Relaxed structures from a DFT study of O at the Σ17 (410)[001] symmetric tilt grain boundary in fcc Cu

They can include metastable forms and reference structures, such as a clean host or a free molecule. Learned potentials proposed many of the starting structures, and made any amorphous part.

A periodic cell (Cu162O), relaxed in r2SCAN with the first 27 atoms held:
163
Lattice="5.3635 -7.3714 0 5.3635 7.3714 0 0 0 23.923" pbc="T T T"
Cu 3.576 -4.219 0
Cu 7.151 -4.219 0
Cu 1.788 -2.368 0
Cu 5.363 -2.368 0
Cu 8.939 -2.368 0
Cu 3.576 -0.563 0
Cu 7.151 -0.563 0
Cu 5.363 3.152 0
Cu 5.363 6.808 0
Cu 5.363 -5.794 1.153
Cu 3.576 1.577 1.153
Cu 7.151 1.577 1.153
Cu 1.788 -0.205 1.53
Cu 5.363 -0.205 1.53
Cu 8.939 -0.205 1.53
Cu 3.576 -2.046 1.851
Cu 7.151 -2.046 1.851
Cu 5.363 5.325 1.851
Cu 3.576 -2.046 22.072
Cu 7.151 -2.046 22.072
Cu 5.363 5.325 22.072
Cu 1.788 -0.205 22.393
Cu 5.363 -0.205 22.393
Cu 8.939 -0.205 22.393
Cu 5.363 -5.794 22.77
Cu 3.576 1.577 22.77
Cu 7.151 1.577 22.77
Cu 5.365 -3.662 2.188
Cu 3.576 3.709 2.189
Cu 7.151 3.709 2.19
Cu 1.788 2.006 2.727
Cu 5.363 2.003 2.725
Cu 8.94 2.006 2.728
Cu 5.364 -7.18 3.197
Cu 3.577 0.187 3.195
Cu 7.152 0.188 3.195
Cu 1.789 -1.556 3.6
Cu 5.366 -1.558 3.605
Cu 8.941 -1.556 3.6
Cu 3.577 -3.256 4.016
Cu 7.153 -3.256 4.016
Cu 5.364 4.112 4.015
Cu 5.366 -4.97 4.427
Cu 3.58 2.395 4.42
Cu 7.15 2.395 4.421
Cu 1.794 0.645 4.876
Cu 5.367 0.638 4.879
Cu 8.94 0.646 4.877
Cu 3.58 -1.106 5.333
Cu 7.157 -1.104 5.334
Cu 5.367 6.267 5.329
Cu 5.369 -2.834 5.765
Cu 3.581 4.538 5.757
Cu 7.156 4.538 5.758
Cu 3.574 -4.557 6.165
Cu 7.164 -4.558 6.164
Cu 5.369 2.804 6.163
Cu 5.371 -6.28 6.582
Cu 3.585 1.084 6.593
Cu 7.154 1.086 6.592
Cu 1.793 -0.655 7.036
Cu 5.37 -0.663 7.048
Cu 8.949 -0.654 7.037
Cu 3.569 -2.413 7.5
Cu 7.175 -2.412 7.5
Cu 5.37 4.955 7.482
Cu 5.373 -4.138 7.909
Cu 3.606 3.234 7.909
Cu 7.134 3.233 7.909
Cu 1.8 1.539 8.322
Cu 5.369 1.522 8.346
Cu 8.944 1.538 8.322
Cu 3.572 -0.205 8.741
Cu 7.172 -0.203 8.742
Cu 5.374 7.174 8.722
Cu 5.373 -2.022 9.144
Cu 1.75 -2.009 9.182
Cu 8.994 -2.006 9.182
Cu 3.525 -3.743 9.69
Cu 7.219 -3.742 9.694
Cu 5.37 3.65 9.77
Cu 5.373 -5.324 10.082
Cu 3.595 2.012 10.099
Cu 7.148 2.013 10.099
Cu 1.775 0.208 10.414
Cu 5.373 0.215 10.449
Cu 8.973 0.209 10.414
Cu 3.434 -1.602 10.803
Cu 7.312 -1.598 10.804
Cu 5.374 5.801 10.817
O 5.372 -1.839 11.126
Cu 8.933 2.378 11.95
Cu 5.375 -6.777 11.965
Cu 3.549 0.562 11.975
Cu 7.198 0.566 11.976
Cu 5.371 2.323 11.969
Cu 1.817 2.376 11.95
Cu 3.648 4.196 12.01
Cu 7.096 4.191 12.011
Cu 5.379 -3.296 12.427
Cu 5.372 5.816 13.129
Cu 3.525 -1.569 13.158
Cu 7.226 -1.568 13.158
Cu 1.784 0.21 13.52
Cu 5.372 0.219 13.509
Cu 8.963 0.213 13.52
Cu 3.589 2.032 13.832
Cu 7.155 2.038 13.832
Cu 5.375 -5.342 13.855
Cu 3.566 -3.719 14.201
Cu 7.186 -3.719 14.203
Cu 5.369 3.661 14.158
Cu 1.775 -2.011 14.735
Cu 5.375 -1.994 14.722
Cu 8.971 -2.007 14.739
Cu 3.586 -0.191 15.188
Cu 7.158 -0.189 15.187
Cu 5.372 7.182 15.197
Cu 1.801 1.544 15.607
Cu 8.944 1.545 15.607
Cu 5.372 1.553 15.6
Cu 5.374 -4.119 16.014
Cu 3.59 3.241 16.008
Cu 7.154 3.243 16.008
Cu 3.58 -2.404 16.42
Cu 7.164 -2.403 16.42
Cu 5.371 4.965 16.428
Cu 1.796 -0.652 16.881
Cu 5.37 -0.652 16.879
Cu 8.945 -0.65 16.882
Cu 5.37 -6.272 17.336
Cu 3.584 1.092 17.336
Cu 7.155 1.093 17.336
Cu 3.581 -4.547 17.757
Cu 7.159 -4.547 17.756
Cu 5.369 2.823 17.761
Cu 5.368 -2.826 18.159
Cu 3.582 4.543 18.162
Cu 7.156 4.543 18.162
Cu 3.579 -1.1 18.586
Cu 7.156 -1.1 18.586
Cu 5.369 6.277 18.586
Cu 1.792 0.652 19.044
Cu 5.366 0.65 19.046
Cu 8.944 0.652 19.044
Cu 5.366 -4.967 19.501
Cu 3.578 2.403 19.5
Cu 7.155 2.403 19.5
Cu 3.577 -3.252 19.909
Cu 7.153 -3.252 19.909
Cu 5.367 4.122 19.909
Cu 1.789 -1.551 20.317
Cu 5.364 -1.552 20.317
Cu 8.942 -1.551 20.316
Cu 5.365 -7.179 20.727
Cu 3.577 0.191 20.727
Cu 7.153 0.191 20.727
Cu 1.788 2.009 21.198
Cu 5.365 2.009 21.196
Cu 8.94 2.009 21.198
Cu 5.364 -3.66 21.735
Cu 3.577 3.711 21.734
Cu 7.152 3.711 21.734

A periodic cell (Cu161O), relaxed in r2SCAN with the first 27 atoms held:
162
Lattice="5.3635 -7.3714 0 5.3635 7.3714 0 0 0 23.923" pbc="T T T"
Cu 3.576 -4.219 0
Cu 7.151 -4.219 0
Cu 1.788 -2.368 0
Cu 5.363 -2.368 0
Cu 8.939 -2.368 0
Cu 3.576 -0.563 0
Cu 7.151 -0.563 0
Cu 5.363 3.152 0
Cu 5.363 6.808 0
Cu 5.363 -5.794 1.153
Cu 3.576 1.577 1.153
Cu 7.151 1.577 1.153
Cu 1.788 -0.205 1.53
Cu 5.363 -0.205 1.53
Cu 8.939 -0.205 1.53
Cu 3.576 -2.046 1.851
Cu 7.151 -2.046 1.851
Cu 5.363 5.325 1.851
Cu 3.576 -2.046 22.072
Cu 7.151 -2.046 22.072
Cu 5.363 5.325 22.072
Cu 1.788 -0.205 22.393
Cu 5.363 -0.205 22.393
Cu 8.939 -0.205 22.393
Cu 5.363 -5.794 22.77
Cu 3.576 1.577 22.77
Cu 7.151 1.577 22.77
Cu 5.363 -3.661 2.2
Cu 3.576 3.71 2.202
Cu 7.151 3.71 2.203
Cu 1.79 2.007 2.737
Cu 5.364 2.005 2.744
Cu 8.939 2.007 2.739
Cu 5.365 -7.178 3.206
Cu 3.578 0.194 3.209
Cu 7.151 0.194 3.21
Cu 1.794 -1.549 3.618
Cu 5.365 -1.549 3.618
Cu 8.938 -1.549 3.619
Cu 3.578 -3.249 4.034
Cu 7.153 -3.249 4.034
Cu 5.365 4.121 4.033
Cu 5.368 -4.962 4.441
Cu 3.576 2.404 4.451
Cu 7.157 2.405 4.452
Cu 1.791 0.658 4.896
Cu 5.368 0.656 4.913
Cu 8.944 0.656 4.898
Cu 3.588 -1.089 5.362
Cu 7.149 -1.091 5.364
Cu 5.369 6.277 5.356
Cu 5.371 -2.815 5.793
Cu 3.577 4.55 5.788
Cu 7.161 4.551 5.787
Cu 3.593 -4.544 6.205
Cu 7.149 -4.543 6.205
Cu 5.37 2.826 6.201
Cu 5.37 -6.264 6.615
Cu 3.571 1.103 6.63
Cu 7.173 1.101 6.632
Cu 1.795 -0.64 7.062
Cu 5.374 -0.629 7.106
Cu 8.948 -0.643 7.066
Cu 3.589 -2.385 7.535
Cu 7.158 -2.385 7.541
Cu 5.373 4.969 7.526
Cu 7.177 3.25 7.941
Cu 3.573 3.251 7.943
Cu 5.371 -4.107 7.967
Cu 5.376 1.546 8.36
Cu 8.985 1.55 8.4
Cu 1.761 1.555 8.397
Cu 5.375 7.176 8.75
Cu 3.532 -0.163 8.801
Cu 7.217 -0.167 8.808
Cu 1.798 -1.986 9.213
Cu 5.369 -1.971 9.241
Cu 8.957 -1.991 9.227
Cu 5.379 3.635 9.744
Cu 3.585 -3.685 9.77
Cu 7.16 -3.687 9.772
Cu 3.564 2.045 10.114
Cu 7.188 2.039 10.113
Cu 5.374 -5.265 10.222
Cu 5.372 0.216 10.439
Cu 1.677 0.264 10.547
Cu 9.083 0.254 10.557
Cu 3.556 -1.553 10.81
Cu 7.181 -1.555 10.81
Cu 5.39 5.715 10.791
Cu 3.583 4.203 11.922
Cu 5.372 -3.141 11.966
Cu 3.578 0.576 11.961
Cu 7.167 0.573 11.959
Cu 1.829 2.434 11.96
Cu 5.374 2.375 11.964
Cu 8.911 2.438 11.96
Cu 7.163 4.206 11.954
O 5.317 7.267 11.994
Cu 3.551 -1.56 13.108
Cu 7.195 -1.566 13.107
Cu 5.37 5.667 13.132
Cu 1.656 0.243 13.352
Cu 9.078 0.243 13.364
Cu 5.373 0.208 13.477
Cu 5.37 -5.274 13.698
Cu 3.556 2.034 13.81
Cu 7.188 2.03 13.811
Cu 3.584 -3.693 14.15
Cu 7.158 -3.694 14.154
Cu 5.374 3.611 14.196
Cu 1.792 -1.999 14.706
Cu 5.371 -1.976 14.675
Cu 8.952 -2.004 14.708
Cu 3.525 -0.173 15.114
Cu 7.217 -0.177 15.113
Cu 5.372 7.159 15.171
Cu 1.754 1.538 15.52
Cu 8.986 1.539 15.524
Cu 5.372 1.531 15.563
Cu 5.37 -4.114 15.954
Cu 3.567 3.238 15.982
Cu 7.176 3.239 15.982
Cu 3.588 -2.393 16.383
Cu 7.152 -2.392 16.385
Cu 5.372 4.958 16.401
Cu 5.368 -0.636 16.817
Cu 1.792 -0.651 16.858
Cu 8.948 -0.651 16.86
Cu 5.369 -6.275 17.307
Cu 3.567 1.093 17.29
Cu 7.171 1.091 17.29
Cu 3.591 -4.552 17.718
Cu 7.147 -4.55 17.717
Cu 5.37 2.818 17.721
Cu 5.367 -2.821 18.13
Cu 3.576 4.544 18.137
Cu 7.161 4.542 18.136
Cu 3.586 -1.094 18.559
Cu 7.148 -1.094 18.559
Cu 5.368 6.27 18.57
Cu 8.943 0.649 19.025
Cu 1.79 0.65 19.024
Cu 5.367 0.652 19.009
Cu 5.365 -4.968 19.481
Cu 3.576 2.4 19.47
Cu 7.156 2.399 19.471
Cu 3.578 -3.252 19.889
Cu 7.152 -3.252 19.889
Cu 5.365 4.117 19.891
Cu 1.793 -1.552 20.305
Cu 5.366 -1.55 20.303
Cu 8.936 -1.552 20.305
Cu 5.364 -7.182 20.717
Cu 3.58 0.192 20.713
Cu 7.15 0.191 20.714
Cu 1.79 2.005 21.184
Cu 5.364 2.003 21.179
Cu 8.938 2.005 21.184
Cu 5.365 -3.661 21.72
Cu 3.576 3.709 21.721
Cu 7.15 3.708 21.721

A periodic cell (Cu162O), relaxed in r2SCAN with the first 27 atoms held:
163
Lattice="5.3635 -7.3714 0 5.3635 7.3714 0 0 0 23.923" pbc="T T T"
Cu 3.576 -4.219 0
Cu 7.151 -4.219 0
Cu 1.788 -2.368 0
Cu 5.363 -2.368 0
Cu 8.939 -2.368 0
Cu 3.576 -0.563 0
Cu 7.151 -0.563 0
Cu 5.363 3.152 0
Cu 5.363 6.808 0
Cu 5.363 -5.794 1.153
Cu 3.576 1.577 1.153
Cu 7.151 1.577 1.153
Cu 1.788 -0.205 1.53
Cu 5.363 -0.205 1.53
Cu 8.939 -0.205 1.53
Cu 3.576 -2.046 1.851
Cu 7.151 -2.046 1.851
Cu 5.363 5.325 1.851
Cu 3.576 -2.046 22.072
Cu 7.151 -2.046 22.072
Cu 5.363 5.325 22.072
Cu 1.788 -0.205 22.393
Cu 5.363 -0.205 22.393
Cu 8.939 -0.205 22.393
Cu 5.363 -5.794 22.77
Cu 3.576 1.577 22.77
Cu 7.151 1.577 22.77
Cu 5.363 -3.659 2.188
Cu 3.576 3.71 2.184
Cu 7.154 3.712 2.188
Cu 1.786 2.011 2.722
Cu 5.367 2.01 2.723
Cu 8.94 2.01 2.727
Cu 5.363 -7.178 3.196
Cu 3.577 0.192 3.195
Cu 7.155 0.193 3.197
Cu 1.79 -1.551 3.604
Cu 5.368 -1.551 3.604
Cu 8.942 -1.555 3.603
Cu 7.154 -3.252 4.01
Cu 3.579 -3.247 4.017
Cu 5.367 4.119 4.01
Cu 5.364 -4.963 4.424
Cu 3.579 2.407 4.414
Cu 7.158 2.408 4.425
Cu 1.788 0.657 4.869
Cu 5.372 0.657 4.869
Cu 8.944 0.652 4.881
Cu 3.582 -1.09 5.335
Cu 7.164 -1.1 5.335
Cu 5.363 6.272 5.335
Cu 5.375 -2.819 5.762
Cu 3.583 4.539 5.763
Cu 7.155 4.552 5.763
Cu 3.584 -4.542 6.169
Cu 7.154 -4.546 6.159
Cu 5.375 2.826 6.16
Cu 5.363 -6.273 6.59
Cu 3.583 1.113 6.574
Cu 7.169 1.099 6.59
Cu 1.786 -0.632 7.023
Cu 5.385 -0.631 7.023
Cu 8.949 -0.656 7.056
Cu 3.587 -2.384 7.488
Cu 7.18 -2.41 7.503
Cu 5.356 4.96 7.502
Cu 5.378 -4.116 7.915
Cu 3.586 3.245 7.925
Cu 7.16 3.254 7.916
Cu 8.951 1.541 8.339
Cu 1.788 1.561 8.314
Cu 5.384 1.561 8.315
Cu 7.175 -0.204 8.741
Cu 3.586 -0.149 8.693
Cu 5.365 7.167 8.74
Cu 1.779 -1.972 9.137
Cu 5.397 -1.969 9.14
Cu 8.954 -2.023 9.247
Cu 3.588 -3.704 9.65
Cu 7.142 -3.719 9.76
Cu 5.396 3.651 9.757
Cu 5.372 -5.361 10.08
Cu 7.167 2.01 10.08
Cu 3.587 2.05 10.094
Cu 1.797 0.232 10.395
Cu 5.379 0.229 10.397
Cu 8.953 0.176 10.442
Cu 3.584 -1.465 10.673
Cu 7.117 -1.585 10.81
Cu 5.429 5.783 10.811
O 3.593 -3.1 11.729
Cu 3.588 4.21 11.821
Cu 5.392 -6.825 11.964
Cu 7.151 0.549 11.964
Cu 3.588 0.557 11.957
Cu 1.836 2.324 11.965
Cu 5.34 2.325 11.966
Cu 8.954 2.266 11.982
Cu 5.588 -3.218 12.264
Cu 6.96 4.147 12.273
Cu 3.588 -1.586 13.127
Cu 7.261 -1.585 13.133
Cu 5.283 5.784 13.133
Cu 1.795 0.163 13.5
Cu 5.38 0.161 13.499
Cu 8.952 0.224 13.509
Cu 5.398 -5.356 13.848
Cu 3.587 1.979 13.847
Cu 7.142 2.015 13.849
Cu 7.209 -3.735 14.185
Cu 5.33 3.635 14.187
Cu 3.588 -3.752 14.301
Cu 1.77 -2.037 14.706
Cu 5.405 -2.038 14.705
Cu 8.952 -1.994 14.785
Cu 3.586 -0.245 15.168
Cu 7.161 -0.21 15.192
Cu 5.375 7.161 15.192
Cu 1.807 1.516 15.599
Cu 5.366 1.516 15.599
Cu 8.951 1.522 15.614
Cu 5.396 -4.146 16.018
Cu 3.585 3.227 16.006
Cu 7.141 3.226 16.019
Cu 3.587 -2.42 16.423
Cu 7.161 -2.421 16.436
Cu 5.374 4.95 16.436
Cu 1.796 -0.675 16.875
Cu 5.373 -0.674 16.875
Cu 8.948 -0.655 16.899
Cu 5.377 -6.291 17.338
Cu 3.584 1.068 17.323
Cu 7.155 1.081 17.338
Cu 3.584 -4.562 17.76
Cu 7.165 -4.566 17.761
Cu 5.365 2.805 17.761
Cu 5.368 -2.843 18.165
Cu 3.582 4.533 18.164
Cu 7.159 4.528 18.165
Cu 3.581 -1.114 18.585
Cu 7.156 -1.109 18.591
Cu 5.372 6.262 18.592
Cu 1.796 0.636 19.044
Cu 5.366 0.637 19.044
Cu 8.944 0.645 19.049
Cu 5.369 -4.979 19.502
Cu 3.58 2.389 19.496
Cu 7.153 2.392 19.501
Cu 3.578 -3.262 19.913
Cu 7.156 -3.26 19.91
Cu 5.366 4.112 19.91
Cu 1.791 -1.56 20.319
Cu 5.366 -1.561 20.319
Cu 8.942 -1.558 20.319
Cu 5.367 -7.185 20.728
Cu 3.578 0.185 20.726
Cu 7.152 0.186 20.727
Cu 1.79 2.003 21.195
Cu 5.364 2.003 21.195
Cu 8.94 2.005 21.199
Cu 5.365 -3.663 21.736
Cu 3.577 3.708 21.732
Cu 7.151 3.708 21.735

A slab (Cu162O), relaxed in r2SCAN with the first 27 atoms held:
163
Lattice="5.3635 -7.3714 0 5.3635 7.3714 0 0 0 35.94" pbc="T T F"
Cu 3.577 -2.036 16.774
Cu 7.152 -2.036 16.774
Cu 5.364 5.335 16.774
Cu 1.789 -0.191 17.088
Cu 5.364 -0.191 17.088
Cu 8.94 -0.191 17.088
Cu 5.364 -5.777 17.466
Cu 3.577 1.594 17.466
Cu 7.152 1.594 17.466
Cu 3.577 -4.198 18.611
Cu 7.152 -4.198 18.611
Cu 1.789 -2.352 18.621
Cu 5.364 -2.352 18.621
Cu 8.94 -2.352 18.621
Cu 3.577 -0.542 18.62
Cu 7.152 -0.542 18.62
Cu 5.364 3.173 18.611
Cu 5.364 6.829 18.62
Cu 5.364 -5.769 19.77
Cu 3.577 1.602 19.77
Cu 7.152 1.602 19.77
Cu 1.789 -0.186 20.148
Cu 5.364 -0.186 20.148
Cu 8.94 -0.186 20.148
Cu 3.577 -2.028 20.471
Cu 7.152 -2.028 20.471
Cu 5.364 5.343 20.471
Cu 5.373 -6.65 6.473
Cu 3.586 0.721 6.473
Cu 7.161 0.721 6.473
Cu 1.798 2.408 6.861
Cu 5.374 2.408 6.861
Cu 8.949 2.409 6.86
Cu 5.373 -3.243 7.255
Cu 3.585 4.128 7.256
Cu 7.161 4.128 7.256
Cu 3.586 -1.517 7.617
Cu 7.162 -1.517 7.618
Cu 5.374 5.854 7.618
Cu 1.798 0.188 8.032
Cu 5.373 0.188 8.032
Cu 8.949 0.189 8.032
Cu 5.373 -5.395 8.53
Cu 3.586 1.976 8.53
Cu 7.161 1.977 8.53
Cu 3.586 -3.641 8.947
Cu 7.162 -3.641 8.947
Cu 5.374 3.73 8.947
Cu 1.799 -1.916 9.366
Cu 5.375 -1.917 9.366
Cu 8.95 -1.916 9.366
Cu 3.586 -0.196 9.805
Cu 7.162 -0.196 9.806
Cu 5.374 7.176 9.805
Cu 1.798 1.533 10.244
Cu 5.373 1.533 10.245
Cu 8.949 1.533 10.245
Cu 5.374 -4.102 10.678
Cu 3.586 3.27 10.679
Cu 7.162 3.27 10.678
Cu 3.585 -2.369 11.11
Cu 7.161 -2.369 11.11
Cu 5.373 5.002 11.11
Cu 1.796 -0.636 11.543
Cu 5.372 -0.637 11.543
Cu 8.948 -0.636 11.544
Cu 5.37 -6.271 11.989
Cu 3.583 1.101 11.99
Cu 7.158 1.101 11.99
Cu 3.582 -4.54 12.42
Cu 7.158 -4.54 12.42
Cu 5.37 2.832 12.421
Cu 5.369 -2.813 12.841
Cu 3.581 4.559 12.842
Cu 7.157 4.559 12.842
Cu 3.58 -1.081 13.273
Cu 7.156 -1.081 13.274
Cu 5.368 6.291 13.274
Cu 1.791 0.662 13.715
Cu 5.367 0.662 13.715
Cu 8.943 0.662 13.716
Cu 5.367 -4.961 14.171
Cu 3.579 2.411 14.171
Cu 7.155 2.411 14.171
Cu 3.578 -3.24 14.59
Cu 7.154 -3.241 14.59
Cu 5.366 4.131 14.59
Cu 1.791 -1.538 15.008
Cu 5.366 -1.538 15.007
Cu 8.941 -1.538 15.008
Cu 5.366 -7.165 15.418
Cu 3.578 0.207 15.417
Cu 7.153 0.207 15.417
Cu 1.79 2.018 15.879
Cu 5.365 2.017 15.877
Cu 8.941 2.018 15.879
Cu 5.365 -3.649 16.417
Cu 3.577 3.723 16.419
Cu 7.152 3.723 16.418
Cu 5.364 -3.642 20.823
Cu 3.576 3.73 20.823
Cu 7.152 3.73 20.823
Cu 1.789 2.025 21.356
Cu 5.364 2.027 21.351
Cu 8.941 2.026 21.356
Cu 5.365 -7.158 21.824
Cu 3.576 0.214 21.82
Cu 7.153 0.214 21.82
Cu 1.787 -1.532 22.235
Cu 5.365 -1.53 22.234
Cu 8.943 -1.532 22.234
Cu 3.577 -3.231 22.649
Cu 7.153 -3.231 22.649
Cu 5.365 4.139 22.653
Cu 5.366 -4.95 23.066
Cu 3.579 2.421 23.062
Cu 7.152 2.422 23.06
Cu 1.792 0.671 23.516
Cu 5.368 0.677 23.511
Cu 8.942 0.672 23.516
Cu 3.577 -1.07 23.966
Cu 7.159 -1.07 23.966
Cu 5.367 6.293 23.975
Cu 5.37 -2.799 24.399
Cu 3.584 4.57 24.407
Cu 7.155 4.571 24.406
Cu 3.581 -4.526 24.809
Cu 7.16 -4.527 24.81
Cu 5.37 2.845 24.82
Cu 5.371 -6.262 25.242
Cu 3.582 1.119 25.247
Cu 7.159 1.12 25.247
Cu 1.796 -0.629 25.7
Cu 5.371 -0.609 25.679
Cu 8.945 -0.628 25.7
Cu 3.578 -2.353 26.137
Cu 7.165 -2.353 26.135
Cu 5.371 5.006 26.169
Cu 5.371 -4.09 26.55
Cu 3.581 3.301 26.563
Cu 7.161 3.301 26.562
Cu 1.79 1.564 26.976
Cu 5.371 1.576 27.004
Cu 8.952 1.565 26.975
Cu 3.596 -0.177 27.414
Cu 7.146 -0.177 27.413
Cu 5.37 7.172 27.4
Cu 5.372 -1.958 27.814
Cu 1.839 -1.983 27.959
Cu 8.903 -1.984 27.96
Cu 3.61 -3.682 28.293
Cu 7.132 -3.683 28.294
Cu 5.373 3.682 28.329
Cu 5.369 -5.432 28.669
Cu 3.544 2.004 28.66
Cu 7.199 2.004 28.659
Cu 1.806 0.228 29.059
Cu 8.937 0.226 29.059
Cu 5.374 0.433 29.169
Cu 3.664 -1.456 29.522
Cu 7.079 -1.455 29.523
Cu 5.371 5.927 29.457
O 5.371 -1.122 30.249

A slab (Cu162O), relaxed in r2SCAN with the first 27 atoms held:
163
Lattice="5.3635 -7.3714 0 5.3635 7.3714 0 0 0 35.94" pbc="T T F"
Cu 3.577 -2.036 16.774
Cu 7.152 -2.036 16.774
Cu 5.364 5.335 16.774
Cu 1.789 -0.191 17.088
Cu 5.364 -0.191 17.088
Cu 8.94 -0.191 17.088
Cu 5.364 -5.777 17.466
Cu 3.577 1.594 17.466
Cu 7.152 1.594 17.466
Cu 3.577 -4.198 18.611
Cu 7.152 -4.198 18.611
Cu 1.789 -2.352 18.621
Cu 5.364 -2.352 18.621
Cu 8.94 -2.352 18.621
Cu 3.577 -0.542 18.62
Cu 7.152 -0.542 18.62
Cu 5.364 3.173 18.611
Cu 5.364 6.829 18.62
Cu 5.364 -5.769 19.77
Cu 3.577 1.602 19.77
Cu 7.152 1.602 19.77
Cu 1.789 -0.186 20.148
Cu 5.364 -0.186 20.148
Cu 8.94 -0.186 20.148
Cu 3.577 -2.028 20.471
Cu 7.152 -2.028 20.471
Cu 5.364 5.343 20.471
Cu 5.378 -6.658 6.475
Cu 3.589 0.714 6.476
Cu 7.166 0.714 6.476
Cu 1.802 2.401 6.863
Cu 5.378 2.401 6.863
Cu 8.954 2.401 6.864
Cu 5.378 -3.251 7.259
Cu 3.589 4.12 7.258
Cu 7.165 4.12 7.258
Cu 3.59 -1.525 7.62
Cu 7.166 -1.525 7.62
Cu 5.378 5.847 7.62
Cu 1.801 0.181 8.035
Cu 5.377 0.181 8.035
Cu 8.954 0.181 8.035
Cu 5.378 -5.402 8.533
Cu 3.589 1.97 8.533
Cu 7.165 1.969 8.533
Cu 3.59 -3.648 8.95
Cu 5.378 3.723 8.949
Cu 7.165 -3.648 8.95
Cu 1.803 -1.923 9.369
Cu 5.379 -1.923 9.369
Cu 8.954 -1.923 9.369
Cu 3.59 -0.202 9.808
Cu 7.165 -0.202 9.807
Cu 5.377 7.169 9.808
Cu 1.802 1.527 10.247
Cu 5.377 1.527 10.247
Cu 8.953 1.527 10.247
Cu 5.377 -4.108 10.681
Cu 3.59 3.264 10.681
Cu 7.165 3.264 10.681
Cu 3.589 -2.375 11.113
Cu 7.164 -2.375 11.113
Cu 5.377 4.996 11.112
Cu 1.799 -0.642 11.546
Cu 5.375 -0.641 11.546
Cu 8.951 -0.642 11.546
Cu 5.373 -6.276 11.991
Cu 3.586 1.096 11.992
Cu 7.161 1.096 11.992
Cu 3.585 -4.544 12.422
Cu 7.161 -4.545 12.423
Cu 5.373 2.827 12.422
Cu 5.372 -2.816 12.844
Cu 3.583 4.555 12.844
Cu 7.16 4.555 12.844
Cu 3.583 -1.085 13.276
Cu 7.158 -1.085 13.275
Cu 5.37 6.286 13.275
Cu 1.794 0.659 13.717
Cu 5.369 0.659 13.717
Cu 8.945 0.659 13.717
Cu 5.369 -4.963 14.173
Cu 3.581 2.408 14.172
Cu 7.157 2.408 14.172
Cu 3.58 -3.243 14.591
Cu 7.156 -3.243 14.592
Cu 5.368 4.128 14.591
Cu 1.792 -1.541 15.009
Cu 5.368 -1.54 15.009
Cu 8.943 -1.541 15.009
Cu 5.367 -7.167 15.416
Cu 3.579 0.205 15.418
Cu 7.155 0.205 15.418
Cu 1.79 2.016 15.879
Cu 5.366 2.016 15.879
Cu 8.942 2.016 15.879
Cu 5.365 -3.649 16.419
Cu 3.578 3.722 16.42
Cu 7.153 3.722 16.42
Cu 5.364 -3.64 20.825
Cu 3.576 3.73 20.822
Cu 7.153 3.731 20.822
Cu 1.79 2.027 21.354
Cu 5.365 2.025 21.357
Cu 8.94 2.027 21.354
Cu 5.365 -7.158 21.819
Cu 3.579 0.214 21.816
Cu 7.152 0.214 21.816
Cu 1.791 -1.53 22.238
Cu 5.366 -1.531 22.238
Cu 8.942 -1.53 22.238
Cu 5.366 4.141 22.648
Cu 3.579 -3.232 22.651
Cu 7.153 -3.231 22.65
Cu 5.367 -4.947 23.059
Cu 3.58 2.423 23.063
Cu 7.154 2.423 23.064
Cu 1.795 0.678 23.508
Cu 5.367 0.677 23.519
Cu 8.942 0.678 23.509
Cu 3.589 -1.067 23.965
Cu 7.15 -1.066 23.964
Cu 5.37 6.303 23.969
Cu 5.371 -2.806 24.415
Cu 3.58 4.57 24.403
Cu 7.161 4.57 24.404
Cu 3.584 -4.523 24.82
Cu 7.159 -4.523 24.82
Cu 5.372 2.851 24.817
Cu 5.372 -6.242 25.231
Cu 3.582 1.123 25.244
Cu 7.161 1.122 25.244
Cu 1.811 -0.618 25.678
Cu 5.372 -0.615 25.709
Cu 8.934 -0.619 25.678
Cu 3.589 -2.351 26.135
Cu 7.156 -2.352 26.135
Cu 5.373 5.006 26.137
Cu 5.373 -4.098 26.602
Cu 3.581 3.295 26.569
Cu 7.166 3.294 26.569
Cu 1.788 1.565 26.994
Cu 5.372 1.582 26.974
Cu 8.957 1.565 26.995
Cu 5.373 7.177 27.321
Cu 3.562 -0.164 27.423
Cu 7.184 -0.164 27.424
Cu 1.802 -1.958 27.889
Cu 5.375 -1.966 27.888
Cu 8.946 -1.957 27.888
Cu 3.582 -3.671 28.308
Cu 7.167 -3.67 28.307
Cu 5.372 3.718 28.328
Cu 5.374 -5.365 28.75
Cu 3.6 1.979 28.67
Cu 7.145 1.979 28.671
Cu 5.373 0.26 29.067
Cu 1.822 0.281 29.156
Cu 8.928 0.282 29.154
Cu 3.602 -1.444 29.447
Cu 7.146 -1.442 29.449
Cu 5.375 5.908 29.449
O 5.376 -6.944 29.943
